Relaxed structures from a DFT study of Ni on Hf's site in HfO2 (P21/c)

They can include metastable forms, forms that only their symmetry keeps from distorting, and reference structures, such as a clean host or a free molecule. Many lattices were held, and may come from another functional. Learned potentials proposed many of the starting structures, and made any amorphous part.

A supercell with the defect (47 Hf, 1 Ni and 96 O atoms, charge -1, net moment 3 μB), relaxed in HSE06:
144
Lattice="-4.2489 10.3633 -5.2169 4.2489 10.3633 5.2169 11.0918 -5.1816 -5.2374" pbc="T T T"
Hf 7.734 5.398 -8.922
O 6.173 6.521 -7.953
O 6.644 3.851 -7.72
O 6.644 9.033 -7.727
O 8.478 0.879 -7.049
O 3.367 6.057 -7.036
O 8.485 6.055 -7.046
O 8.487 11.244 -7.049
Hf 5.069 10.148 -6.771
Hf 5.081 4.949 -6.725
Hf 7.27 2.374 -6.289
Hf 2.19 7.559 -6.313
Hf 7.301 7.55 -6.311
O 9.02 -1.718 -6.035
O 3.896 3.487 -5.987
O 9.01 3.47 -6.028
O -1.197 8.648 -6.023
O 3.907 8.648 -6.028
O 9.017 8.646 -6.035
O 10.854 -3.928 -5.352
O 5.752 1.226 -5.354
O 10.863 1.257 -5.359
O 10.854 6.433 -5.352
O 5.742 11.618 -5.35
O 10.859 11.622 -5.353
O 0.634 6.437 -5.348
O 5.738 6.429 -5.342
O 0.621 11.623 -5.334
O 6.196 3.894 -5.112
O 1.109 9.113 -5.111
O 6.214 9.104 -5.117
O 8.066 1.709 -4.437
O 2.938 6.904 -4.431
O 8.042 6.888 -4.436
O -2.181 12.077 -4.415
O 2.935 12.077 -4.433
O 8.053 12.075 -4.441
Ni 4.611 2.813 -4.207
Hf 9.763 2.809 -4.159
Hf 9.754 -2.364 -4.145
Hf -0.45 7.983 -4.143
Hf 4.654 7.99 -4.143
Hf 9.749 7.982 -4.15
Hf -0.464 13.169 -4.136
Hf 4.646 13.164 -4.148
Hf 9.764 13.173 -4.148
Hf 11.988 0.218 -3.713
Hf 6.829 0.258 -3.712
Hf 1.808 5.365 -3.702
Hf 6.839 5.356 -3.705
Hf 11.986 5.395 -3.711
Hf 1.764 10.585 -3.701
Hf 6.871 10.581 -3.705
Hf 11.983 10.584 -3.706
Hf 6.873 15.755 -3.697
O 8.573 -0.871 -3.424
O 3.496 4.281 -3.415
O 8.594 4.311 -3.427
O -1.638 9.483 -3.408
O 3.478 9.491 -3.414
O 8.585 9.488 -3.425
O 8.576 14.65 -3.395
O 3.475 14.668 -3.417
O 10.427 1.337 -2.744
O 5.3 1.364 -2.732
O 0.207 6.508 -2.732
O 5.309 6.525 -2.738
O 10.425 6.517 -2.74
O 0.198 11.696 -2.724
O 5.307 11.693 -2.736
O 10.416 11.701 -2.744
O 5.31 16.88 -2.737
O 5.781 -1.328 -2.506
O 0.664 3.843 -2.495
O 10.901 3.848 -2.512
O 5.83 3.885 -2.477
O 0.673 9.024 -2.5
O 5.786 9.031 -2.504
O 10.894 9.029 -2.508
O 0.669 14.21 -2.494
O 5.784 14.21 -2.497
O 2.492 0.866 -1.806
O 7.612 0.883 -1.829
O 2.517 6.046 -1.828
O 7.621 6.057 -1.824
O 12.735 6.057 -1.835
O 2.508 11.238 -1.814
O 7.62 11.241 -1.828
O 2.505 16.418 -1.821
Hf 4.227 4.924 -1.566
Hf 4.229 -0.191 -1.546
Hf -0.899 4.973 -1.532
Hf 9.324 4.963 -1.543
Hf -0.897 10.136 -1.527
Hf 9.333 10.149 -1.529
Hf 4.23 10.152 -1.533
Hf -0.893 15.328 -1.523
Hf 4.222 15.325 -1.532
Hf 1.324 2.375 -1.084
Hf 6.421 2.383 -1.123
Hf 11.552 2.376 -1.099
Hf 1.339 7.544 -1.098
Hf 6.439 7.546 -1.098
Hf 11.552 7.555 -1.097
Hf 1.325 12.735 -1.083
Hf 6.468 12.741 -1.061
Hf 1.339 17.923 -1.088
O 3.03 3.464 -0.785
O 8.162 3.459 -0.814
O 13.265 3.475 -0.81
O 3.05 8.645 -0.81
O 8.152 8.646 -0.809
O 3.036 13.83 -0.801
O 4.883 6.431 -0.127
O 9.99 6.432 -0.129
O 4.889 11.626 -0.118
O 0.232 3.927 0.118
O 5.347 3.914 0.112
O 10.467 3.92 0.105
O 0.242 9.103 0.109
O 5.356 9.115 0.106
O 10.464 9.094 0.105
O 0.231 14.286 0.117
O 5.34 14.288 0.109
O 0.237 19.469 0.119
O 2.081 6.892 0.787
O 7.187 6.894 0.788
O 12.302 6.886 0.78
O 2.075 12.074 0.794
O 7.206 12.098 0.795
O 2.079 17.257 0.792
Hf 3.799 7.989 1.072
Hf 8.902 7.99 1.071
Hf 3.788 13.173 1.081
Hf 6.006 5.396 1.511
Hf 6.039 10.607 1.514
O 2.607 4.305 1.817
O 2.61 9.482 1.807
O 7.725 9.487 1.801
O 2.603 14.668 1.809
O 4.446 6.514 2.487
O 4.442 11.698 2.488
O 4.92 9.026 2.719
Hf 3.361 10.147 3.686
